Relaxed structures from a DFT study of an O vacancy near the interface of SiO2 on Si(001) (model 2)

They can include metastable forms and reference structures, such as a clean host or a free molecule. Learned potentials proposed many of the starting structures, and made any amorphous part.

A reaction's end (H7O83Si167, charge +1), relaxed in r2SCAN:
257
Lattice="12.1738 0 0 0 12.1738 0 0.0833 -0.0539 29.9199" pbc="T T T"
H 12.111 8.199 0.032
Si 9.047 6.918 0.142
Si 7.005 10.742 0.535
O 7.843 7.913 0.612
Si 4.094 5.253 0.668
Si 0.925 0.408 0.815
O 8.6 5.547 0.876
O 3.873 6.808 1.048
H 3.546 1.236 1.08
Si 10.052 3.004 1.103
Si 11.145 7.746 1.051
O 2.039 11.424 1.129
Si 4.932 1.763 1.204
Si 0.012 4.089 1.233
Si 10.892 11.643 1.24
Si 7.317 8.817 1.908
O 2.99 9.106 1.87
Si 6.142 0.05 2.213
Si 8.725 4.598 2.216
Si 1.134 2.329 2.298
Si 4.739 3.758 2.361
Si 12.047 6.077 2.448
Si 3.541 7.656 2.408
Si 10.979 9.646 2.438
Si 2.508 10.566 2.444
Si 9.917 1.143 2.484
Si 6.738 4.279 3.529
Si 5.59 7.998 3.497
Si 7.926 0.657 3.637
Si 9.025 9.18 3.602
Si 4.345 11.498 3.613
Si 2.961 3.003 3.676
Si 1.793 6.681 3.693
Si 10.266 5.468 3.807
Si 0.626 10.216 3.809
Si 11.646 1.808 3.875
Si 6.131 6.129 4.896
Si 3.68 1.165 4.978
Si 7.31 2.48 4.987
Si 2.391 4.841 5.042
Si 9.638 7.352 5.041
Si 4.944 9.714 5.011
Si 8.491 10.985 5.011
Si 10.97 3.661 5.147
Si 0.049 12.099 5.124
Si 1.221 8.433 5.161
Si 4.291 5.48 6.306
Si 1.896 0.559 6.416
Si 5.492 1.83 6.352
Si 9.116 3.035 6.423
Si 7.859 6.704 6.406
Si 11.503 7.888 6.431
Si 3.106 9.093 6.398
Si 6.708 10.357 6.407
Si 10.337 11.534 6.401
Si 0.618 4.272 6.479
Si 6.104 0.011 7.743
Si 4.887 3.661 7.718
Si 3.685 7.272 7.746
Si 9.745 1.192 7.761
Si 1.254 2.399 7.767
Si 8.508 4.874 7.767
Si 12.149 6.09 7.817
Si 7.287 8.531 7.775
Si 10.944 9.728 7.786
Si 2.491 10.918 7.775
Si 7.931 0.584 9.117
Si 11.593 1.777 9.12
Si 3.073 3.037 9.116
Si 6.696 4.248 9.129
Si 1.84 6.714 9.125
Si 5.471 7.915 9.138
Si 9.118 9.12 9.135
Si 0.631 10.331 9.12
Si 4.3 11.57 9.127
Si 10.328 5.462 9.16
Si 3.676 1.205 10.499
Si 7.3 2.389 10.475
Si 10.957 3.599 10.47
Si 2.452 4.873 10.461
Si 6.114 6.098 10.483
Si 9.743 7.318 10.503
Si 1.239 8.536 10.516
Si 4.879 9.755 10.501
Si 8.54 10.948 10.503
Si 0.036 12.135 10.518
Si 9.133 2.959 11.822
Si 0.615 4.248 11.799
Si 4.287 5.481 11.82
Si 1.871 0.568 11.889
Si 5.494 1.791 11.876
Si 7.928 6.728 11.864
Si 11.564 7.939 11.871
Si 3.056 9.185 11.883
Si 6.706 10.367 11.852
Si 10.382 11.504 11.883
Si 8.525 4.822 13.106
Si 12.15 6.07 13.148
Si 9.731 1.137 13.224
Si 1.261 2.443 13.158
Si 4.914 3.659 13.184
Si 3.71 7.33 13.151
Si 7.369 8.602 13.231
Si 11.004 9.726 13.342
Si 6.04 12.124 13.275
Si 2.447 10.948 13.37
Si 1.835 6.726 14.402
Si 11.612 1.8 14.48
Si 3.097 3.04 14.518
Si 6.756 4.268 14.531
Si 10.299 5.426 14.483
Si 5.538 7.955 14.524
Si 7.883 0.511 14.599
Si 9.157 9.167 14.716
Si 0.621 10.354 14.797
Si 4.282 11.503 14.78
Si 2.569 4.972 15.732
Si 7.404 2.436 15.844
Si 10.995 3.608 15.816
Si 6.387 6.201 15.825
Si 9.431 7.115 15.881
Si 3.676 1.294 15.99
Si 1.203 8.346 15.987
Si 12.162 0.158 16.059
Si 4.88 9.558 16.14
Si 8.503 10.986 16.168
O 7.899 6.653 16.453
Si 0.635 4.486 17.009
Si 4.274 6.02 17.056
Si 11.528 7.293 17.123
Si 5.589 1.983 17.213
Si 9.335 2.624 17.187
Si 10.093 0.299 17.268
Si 3.25 8.196 17.325
Si 1.808 0.933 17.392
O 12.145 5.863 17.643
Si 6.779 9.939 17.559
O 5.395 3.324 18.122
O 6.025 0.823 18.26
H 2.18 11.971 18.272
O 11.406 8.133 18.509
Si 1.527 3.031 18.585
O 9.05 3.405 18.645
Si 4.362 4.405 18.74
O 3.055 8.451 18.953
Si 6.018 11.581 19.023
O 2.976 3.623 19.073
O 9.904 10.169 19.185
O 8.912 7.82 19.422
Si 7.36 8.387 19.369
Si 10.453 11.674 19.423
Si 10.298 8.658 19.527
O 6.354 7.108 19.581
O 4.518 11.326 19.608
O 12.03 11.717 19.872
O 0.644 3.017 19.963
Si 8.916 3.163 20.237
O 4.992 4.913 20.155
O 7.016 11.694 20.304
O 7.868 1.979 20.538
Si 3.022 8.271 20.558
H 7.182 9.212 20.587
O 9.602 0.03 20.705
Si 5.492 6.337 20.726
O 2.323 -0.034 20.819
O 10.36 2.721 20.802
O 1.525 7.833 21.032
O 11.047 8.678 20.957
Si 3.667 11.232 20.971
Si 8.078 0.457 21.06
O 8.418 4.45 21.124
O 4.171 7.23 21.08
Si 11.899 2.678 21.221
Si 0.75 12.057 21.186
O 3.286 9.694 21.259
O 11.699 6.355 21.743
Si 0.066 7.904 21.711
O 0.204 1.268 21.833
O 6.456 5.966 22.018
O 4.566 11.72 22.214
O 0.619 10.887 22.269
O 12.026 3.775 22.424
Si 7.472 4.751 22.422
H 7.887 0.362 22.511
O 6.679 3.401 22.862
Si 11.947 5.278 22.878
O 0.071 8.566 23.209
Si 12.176 10.165 23.556
O 4.938 1.572 23.74
Si 4.564 0.003 23.754
O 0.964 5.789 23.784
O 10.658 10.701 23.757
O 10.577 5.481 23.961
Si 6.069 2.62 24.154
Si 9 4.779 24.399
O 3.091 11.913 24.375
O 9.405 3.219 24.582
H 10.76 6.221 24.567
O 5.662 11.41 24.642
O 8.157 10.635 24.762
O 3.16 5.27 24.947
O 6.249 8.884 24.94
O 0.907 10.492 24.862
O 7.253 1.849 24.963
O 5.583 6.335 24.974
Si 9.68 11.098 24.987
O 9.63 0.555 25.129
O 5.394 3.749 25.074
Si 1.588 5.404 25.224
Si 8.813 1.925 25.413
Si 6.677 10.392 25.351
Si 4.655 5.106 25.491
Si 2.333 10.997 25.465
O 0.898 3.984 25.616
O 8.898 5.55 25.832
Si 5.944 7.626 25.889
O 3.249 9.728 25.868
O 1.198 6.632 26.201
O 10.27 10.213 26.202
O 2.87 2.514 26.472
O 0.398 1.565 26.829
Si 1.333 2.909 26.772
O 7.252 7.317 26.79
O 2.109 11.794 26.848
O 4.718 7.892 26.894
O 8.933 2.29 26.973
O 6.634 10.516 26.979
H 3.566 2.542 27.139
O 4.593 5.151 27.103
Si 8.128 6.039 27.222
Si 3.647 9.026 27.282
O 11.929 8.489 27.466
O 7.181 4.793 27.641
Si 1.022 7.445 27.609
Si 11.074 9.887 27.559
Si 0.865 0.234 27.671
O 11.984 11.198 27.84
O 2.333 8.344 27.93
O 5.321 2.9 28.046
O 1.139 3.699 28.145
Si 5.659 4.49 28.115
O 5.481 0.288 28.247
O 4.374 10.058 28.303
O 9.093 6.513 28.435
Si 5.8 10.86 28.361
O 9.254 0.171 28.465
Si 8.899 1.753 28.495
O 0.877 6.273 28.728
O 9.946 9.802 28.735
Si 5.841 1.68 29.006
O 1.257 0.741 29.157
O 7.437 1.898 29.151
Si 1.287 4.786 29.315
O 9.878 2.651 29.406
O 5.457 5.12 29.574
Si 9.354 11.117 29.57
O 2.858 4.741 29.757

A reaction's end (H7O83Si167, charge +1), relaxed in r2SCAN:
257
Lattice="12.1738 0 0 0 12.1738 0 0.0833 -0.0539 29.9199" pbc="T T T"
H 12.111 8.204 0.043
Si 9.036 6.909 0.126
Si 7.011 10.738 0.535
O 7.837 7.905 0.61
Si 4.101 5.251 0.666
Si 0.924 0.406 0.818
O 8.597 5.542 0.875
O 3.887 6.807 1.049
Si 11.136 7.74 1.045
H 3.539 1.232 1.095
Si 10.053 3 1.102
O 2.039 11.421 1.13
Si 4.926 1.758 1.201
Si 0.011 4.083 1.234
Si 10.894 11.64 1.246
Si 7.316 8.81 1.904
O 2.992 9.102 1.872
Si 6.142 0.047 2.209
Si 8.725 4.594 2.213
Si 1.133 2.326 2.301
Si 4.743 3.755 2.358
Si 12.043 6.074 2.444
Si 3.543 7.652 2.406
Si 10.976 9.639 2.437
Si 2.508 10.562 2.443
Si 9.918 1.14 2.486
Si 6.739 4.273 3.527
Si 5.59 7.994 3.497
Si 7.926 0.653 3.635
Si 9.023 9.174 3.601
Si 4.347 11.494 3.611
Si 2.962 3.001 3.673
Si 1.791 6.676 3.686
Si 10.265 5.463 3.805
Si 0.625 10.21 3.806
Si 11.646 1.804 3.877
Si 6.132 6.124 4.893
Si 3.681 1.161 4.974
Si 7.311 2.476 4.985
Si 2.392 4.838 5.038
Si 9.639 7.348 5.04
Si 4.945 9.711 5.009
Si 8.491 10.98 5.008
Si 10.97 3.657 5.146
Si 0.049 12.093 5.122
Si 1.222 8.427 5.157
Si 5.492 1.826 6.348
Si 4.292 5.477 6.302
Si 1.897 0.555 6.412
Si 9.117 3.03 6.422
Si 7.86 6.699 6.404
Si 11.505 7.883 6.428
Si 3.107 9.089 6.395
Si 6.709 10.353 6.404
Si 10.337 11.529 6.398
Si 0.62 4.268 6.476
Si 6.105 0.008 7.739
Si 4.888 3.657 7.713
Si 3.687 7.269 7.742
Si 9.746 1.187 7.758
Si 1.256 2.394 7.764
Si 8.509 4.869 7.764
Si 12.151 6.085 7.814
Si 7.289 8.526 7.771
Si 10.946 9.723 7.782
Si 2.492 10.915 7.772
Si 7.931 0.578 9.114
Si 11.595 1.772 9.117
Si 3.075 3.033 9.113
Si 6.697 4.243 9.124
Si 1.843 6.71 9.121
Si 5.474 7.911 9.133
Si 9.12 9.115 9.13
Si 0.632 10.328 9.117
Si 4.302 11.567 9.122
Si 10.331 5.455 9.156
Si 3.68 1.201 10.495
Si 7.3 2.385 10.47
Si 10.96 3.593 10.467
Si 2.456 4.87 10.458
Si 6.114 6.093 10.477
Si 9.745 7.312 10.496
Si 1.242 8.531 10.512
Si 4.883 9.753 10.493
Si 8.542 10.943 10.498
Si 0.037 12.131 10.516
Si 9.133 2.953 11.817
Si 0.619 4.245 11.794
Si 4.29 5.477 11.819
Si 6.709 10.362 11.848
Si 1.877 0.564 11.884
Si 5.496 1.788 11.874
Si 7.928 6.722 11.854
Si 11.566 7.932 11.864
Si 3.062 9.182 11.875
Si 10.382 11.501 11.881
Si 8.525 4.818 13.096
Si 12.152 6.064 13.144
Si 3.713 7.329 13.148
Si 9.731 1.134 13.225
Si 1.27 2.44 13.152
Si 4.918 3.656 13.185
Si 7.368 8.592 13.222
Si 11.006 9.719 13.333
Si 6.048 12.121 13.271
Si 2.456 10.942 13.36
Si 1.836 6.728 14.394
Si 11.619 1.798 14.468
Si 3.101 3.038 14.521
Si 6.763 4.267 14.529
Si 10.295 5.419 14.474
Si 5.543 7.947 14.524
Si 7.882 0.51 14.607
Si 9.155 9.154 14.701
Si 0.63 10.344 14.779
Si 4.292 11.497 14.773
Si 2.569 4.978 15.726
Si 11.005 3.607 15.808
Si 6.386 6.193 15.83
Si 7.407 2.443 15.855
Si 9.428 7.107 15.87
Si 12.185 0.147 16.03
Si 3.692 1.285 15.986
Si 1.202 8.345 15.982
Si 4.888 9.554 16.136
Si 8.506 10.966 16.158
O 7.9 6.644 16.464
Si 0.632 4.51 16.997
Si 4.267 6.01 17.067
Si 11.514 7.308 17.117
Si 10.125 0.249 17.241
Si 5.59 1.989 17.225
Si 9.369 2.571 17.167
Si 3.252 8.199 17.313
Si 1.818 0.931 17.37
O 12.13 5.879 17.648
Si 6.783 9.934 17.571
O 5.348 3.302 18.166
O 6.089 0.831 18.25
H 2.172 11.98 18.272
Si 1.495 3.024 18.549
O 11.348 8.179 18.48
O 9.114 3.31 18.68
Si 4.315 4.397 18.767
O 3.073 8.482 18.933
Si 6.041 11.598 19.03
O 2.918 3.631 19.108
O 9.833 10.178 19.275
Si 7.35 8.38 19.39
Si 10.47 11.666 19.412
O 8.904 7.797 19.503
O 6.396 7.053 19.605
Si 10.287 8.668 19.566
O 4.536 11.387 19.611
O 0.5 2.932 19.838
O 12.035 11.677 19.883
O 4.954 4.917 20.179
Si 8.96 3.103 20.256
O 7.051 11.725 20.306
H 8.419 5.375 20.519
Si 3.015 8.31 20.539
O 9.633 0.166 20.637
H 7.128 9.203 20.603
O 7.866 2.031 20.694
Si 5.456 6.344 20.737
O 2.32 0.001 20.807
O 10.344 2.911 21.015
O 8.291 4.54 21.005
O 1.531 7.867 21
O 11.072 8.689 20.964
Si 3.666 11.272 20.965
Si 8.106 0.461 21.096
O 4.172 7.274 21.063
Si 11.944 2.739 21.248
O 3.292 9.731 21.231
Si 0.748 12.075 21.192
O 11.739 6.359 21.709
Si 0.085 7.894 21.723
O 0.179 1.287 21.809
O 6.424 5.997 22.042
O 4.565 11.738 22.214
O 0.64 10.938 22.305
O 0.133 3.845 22.351
H 7.959 0.28 22.54
Si 7.39 4.824 22.625
O 6.649 3.413 22.87
Si 11.883 5.294 22.904
O 0.12 8.593 23.194
Si 12.189 10.174 23.569
O 4.913 1.573 23.742
O 10.474 5.317 23.692
Si 4.561 -0.003 23.764
O 0.884 5.855 23.828
O 10.665 10.702 23.764
Si 6.038 2.614 24.177
Si 9.147 4.772 24.399
O 3.099 11.888 24.39
O 9.355 3.167 24.573
O 5.681 11.41 24.626
O 8.16 10.582 24.753
O 3.111 5.249 24.934
O 6.211 8.876 24.933
O 0.907 10.495 24.887
O 7.21 1.825 24.974
O 5.527 6.333 24.963
Si 9.674 11.072 24.996
O 9.582 0.526 25.146
O 5.363 3.756 25.071
Si 1.534 5.428 25.225
Si 6.675 10.372 25.343
Si 8.775 1.904 25.424
Si 4.598 5.103 25.491
Si 2.334 10.988 25.491
O 0.856 4.001 25.633
O 8.932 5.495 25.837
Si 5.932 7.61 25.883
O 3.246 9.719 25.903
O 10.273 10.203 26.214
O 1.258 6.64 26.254
O 2.849 2.525 26.45
O 7.267 7.288 26.733
O 0.386 1.573 26.837
Si 1.314 2.924 26.766
O 4.735 7.888 26.923
O 2.111 11.805 26.863
O 8.896 2.274 26.984
O 6.636 10.509 26.971
H 3.538 2.535 27.125
O 4.567 5.144 27.104
Si 8.146 6.015 27.185
Si 3.656 9.015 27.314
O 11.954 8.501 27.499
O 7.17 4.792 27.625
Si 1.039 7.449 27.641
Si 11.083 9.885 27.568
Si 0.858 0.244 27.676
O 11.978 11.208 27.848
O 5.322 2.896 28.04
O 2.351 8.345 27.986
Si 5.653 4.49 28.101
O 5.497 0.286 28.243
O 1.149 3.695 28.156
O 4.389 10.057 28.323
O 9.076 6.505 28.427
Si 5.813 10.858 28.358
O 9.243 0.166 28.479
Si 8.886 1.747 28.506
O 9.952 9.799 28.746
O 0.876 6.277 28.765
Si 5.838 1.681 29.004
O 1.253 0.747 29.165
O 7.432 1.899 29.18
Si 1.288 4.785 29.322
O 9.876 2.645 29.407
O 5.455 5.114 29.566
Si 9.358 11.111 29.577
O 2.856 4.735 29.778

A reaction's end (H7O83Si167, charge +1), relaxed in r2SCAN:
257
Lattice="12.1738 0 0 0 12.1738 0 0.0833 -0.0539 29.9199" pbc="T T T"
H 12.114 8.206 0.036
Si 9.034 6.912 0.115
Si 7.013 10.742 0.541
Si 4.099 5.259 0.648
O 7.837 7.907 0.607
Si 0.925 0.407 0.815
O 8.597 5.541 0.859
O 3.891 6.814 1.039
Si 11.136 7.742 1.037
H 3.538 1.24 1.083
Si 10.051 3.001 1.098
O 2.04 11.423 1.127
Si 4.924 1.768 1.199
Si 0.007 4.082 1.233
Si 10.894 11.641 1.242
Si 7.317 8.81 1.904
O 2.993 9.105 1.867
Si 6.141 0.054 2.209
Si 8.724 4.6 2.203
Si 1.133 2.328 2.298
Si 4.743 3.767 2.348
Si 12.043 6.076 2.438
Si 3.545 7.655 2.399
Si 10.976 9.639 2.432
Si 2.508 10.564 2.441
Si 9.915 1.141 2.482
Si 6.739 4.28 3.521
Si 5.59 7.998 3.495
Si 7.925 0.657 3.635
Si 9.024 9.176 3.599
Si 4.345 11.499 3.609
Si 2.963 3.008 3.666
Si 1.792 6.68 3.68
Si 10.264 5.468 3.798
Si 0.624 10.213 3.803
Si 11.645 1.806 3.873
Si 6.132 6.128 4.891
Si 3.68 1.168 4.97
Si 7.31 2.482 4.982
Si 2.391 4.843 5.034
Si 9.639 7.351 5.037
Si 4.945 9.715 5.007
Si 8.489 10.983 5.007
Si 10.968 3.661 5.141
Si 0.047 12.096 5.12
Si 1.222 8.43 5.154
Si 5.491 1.831 6.347
Si 4.291 5.48 6.3
Si 1.895 0.559 6.41
Si 9.115 3.035 6.419
Si 7.86 6.703 6.402
Si 11.505 7.886 6.427
Si 3.106 9.093 6.393
Si 6.707 10.357 6.404
Si 10.335 11.532 6.398
Si 0.618 4.271 6.472
Si 6.103 0.013 7.739
Si 4.886 3.66 7.713
Si 3.686 7.272 7.741
Si 9.744 1.192 7.757
Si 1.253 2.399 7.762
Si 8.508 4.872 7.763
Si 12.15 6.087 7.813
Si 7.289 8.53 7.771
Si 10.946 9.726 7.781
Si 2.49 10.919 7.771
Si 7.929 0.583 9.114
Si 11.592 1.777 9.116
Si 3.072 3.037 9.113
Si 6.696 4.246 9.123
Si 1.842 6.713 9.12
Si 5.474 7.913 9.132
Si 9.12 9.118 9.132
Si 0.63 10.33 9.118
Si 4.298 11.572 9.123
Si 10.329 5.459 9.155
Si 3.674 1.207 10.498
Si 7.299 2.389 10.471
Si 10.957 3.597 10.468
Si 2.454 4.873 10.46
Si 6.114 6.095 10.477
Si 9.744 7.314 10.497
Si 1.238 8.531 10.512
Si 4.882 9.755 10.491
Si 8.542 10.948 10.499
Si 0.035 12.136 10.515
Si 9.131 2.957 11.82
Si 0.615 4.251 11.797
Si 4.29 5.478 11.82
Si 6.708 10.364 11.846
Si 1.868 0.573 11.889
Si 5.494 1.792 11.875
Si 7.928 6.722 11.856
Si 11.563 7.93 11.869
Si 3.061 9.183 11.872
Si 10.382 11.508 11.883
Si 8.525 4.82 13.104
Si 3.71 7.331 13.147
Si 9.731 1.14 13.229
Si 1.259 2.451 13.162
Si 4.917 3.658 13.19
Si 12.144 6.062 13.156
Si 7.366 8.593 13.22
Si 11.005 9.722 13.331
Si 6.047 12.123 13.27
Si 2.454 10.945 13.354
Si 1.835 6.73 14.396
Si 11.607 1.818 14.487
Si 3.097 3.043 14.523
Si 6.764 4.266 14.537
Si 10.289 5.411 14.495
Si 5.539 7.949 14.522
Si 7.883 0.51 14.607
Si 9.154 9.152 14.697
Si 0.631 10.346 14.773
Si 4.288 11.498 14.766
Si 2.562 4.98 15.733
Si 6.383 6.197 15.832
Si 7.411 2.437 15.861
Si 10.976 3.606 15.862
Si 9.425 7.111 15.876
Si 12.19 0.149 16.02
Si 3.686 1.284 15.98
Si 1.203 8.35 15.981
Si 4.883 9.559 16.131
Si 8.505 10.959 16.152
O 7.894 6.656 16.46
Si 0.624 4.521 17.012
Si 4.263 6.019 17.067
Si 11.515 7.324 17.119
Si 10.133 0.237 17.221
Si 5.584 1.987 17.213
Si 9.337 2.543 17.235
Si 3.252 8.207 17.318
Si 1.816 0.939 17.368
Si 6.779 9.93 17.562
O 12.137 5.899 17.658
O 5.34 3.307 18.141
O 6.079 0.846 18.264
H 2.174 11.992 18.274
O 11.36 8.219 18.466
Si 1.496 3.03 18.554
O 9.012 3.165 18.773
Si 4.317 4.401 18.758
O 3.083 8.491 18.94
Si 6.048 11.598 19.014
O 2.923 3.632 19.108
O 9.847 10.202 19.299
O 8.901 7.831 19.437
Si 7.346 8.38 19.386
Si 10.502 11.68 19.385
O 6.362 7.086 19.617
Si 10.282 8.679 19.552
O 4.555 11.377 19.622
O 0.516 2.916 19.85
O 12.059 11.693 19.881
O 4.971 4.899 20.17
O 7.069 11.735 20.285
Si 8.933 3.16 20.376
Si 3.022 8.298 20.544
O 9.652 0.223 20.581
H 7.149 9.216 20.596
Si 5.459 6.328 20.739
O 2.343 -0.02 20.825
O 7.851 2.019 20.932
O 10.359 2.863 21.029
O 1.525 7.892 20.995
O 11.054 8.671 20.959
Si 3.688 11.253 20.974
Si 8.146 0.392 21.116
O 8.32 4.488 21.109
O 4.149 7.232 21.066
Si 0.766 12.071 21.199
Si 11.951 2.725 21.258
O 3.334 9.711 21.251
O 11.758 6.347 21.698
Si 0.076 7.888 21.711
O 0.213 1.281 21.828
H 7.028 2.657 21.995
O 6.378 5.955 22.071
O 4.59 11.739 22.223
O 0.641 10.924 22.302
O 0.143 3.837 22.358
H 8.025 0.09 22.544
Si 7.507 4.861 22.481
O 6.68 3.287 22.747
Si 11.878 5.287 22.896
O 0.102 8.582 23.189
Si 12.183 10.161 23.561
O 10.467 5.308 23.682
Si 4.55 -0.02 23.774
O 4.88 1.574 23.762
O 0.864 5.857 23.837
O 10.662 10.704 23.759
Si 6.03 2.579 24.185
Si 9.128 4.776 24.375
O 3.09 11.857 24.384
O 9.334 3.166 24.559
O 5.685 11.447 24.658
O 8.157 10.6 24.767
O 5.461 3.867 24.906
O 3.11 5.208 24.887
O 5.474 6.415 24.936
O 0.898 10.475 24.886
O 7.21 1.815 24.962
O 6.19 8.915 24.953
Si 9.679 11.073 24.996
O 9.589 0.53 25.144
Si 1.539 5.42 25.214
Si 8.785 1.906 25.424
Si 4.605 5.141 25.425
Si 6.677 10.398 25.369
Si 2.322 10.963 25.493
O 0.861 3.998 25.636
O 8.926 5.496 25.818
Si 5.918 7.643 25.892
O 3.237 9.701 25.917
O 10.276 10.2 26.21
O 1.31 6.636 26.253
O 2.86 2.522 26.443
O 7.263 7.289 26.71
O 0.392 1.565 26.831
Si 1.319 2.917 26.763
O 2.11 11.797 26.856
O 8.881 2.274 26.982
O 4.586 5.109 27.035
O 4.746 7.898 26.967
O 6.643 10.524 26.994
H 3.531 2.52 27.135
Si 8.146 6.02 27.167
Si 3.651 9.018 27.338
O 11.957 8.491 27.483
O 7.175 4.793 27.608
Si 1.045 7.441 27.637
Si 11.087 9.876 27.563
Si 0.86 0.237 27.673
O 11.982 11.199 27.844
O 5.338 2.891 28.015
O 2.347 8.343 28.009
Si 5.656 4.488 28.07
O 5.491 0.293 28.249
O 1.159 3.678 28.158
O 4.378 10.075 28.334
O 9.07 6.514 28.413
Si 5.808 10.866 28.377
O 9.244 0.165 28.47
Si 8.886 1.745 28.506
O 0.858 6.264 28.749
O 9.954 9.796 28.74
Si 5.84 1.688 29.005
O 1.255 0.743 29.159
O 7.435 1.898 29.184
Si 1.28 4.778 29.317
O 9.88 2.644 29.4
O 5.435 5.125 29.524
Si 9.361 11.109 29.571
O 2.848 4.745 29.77
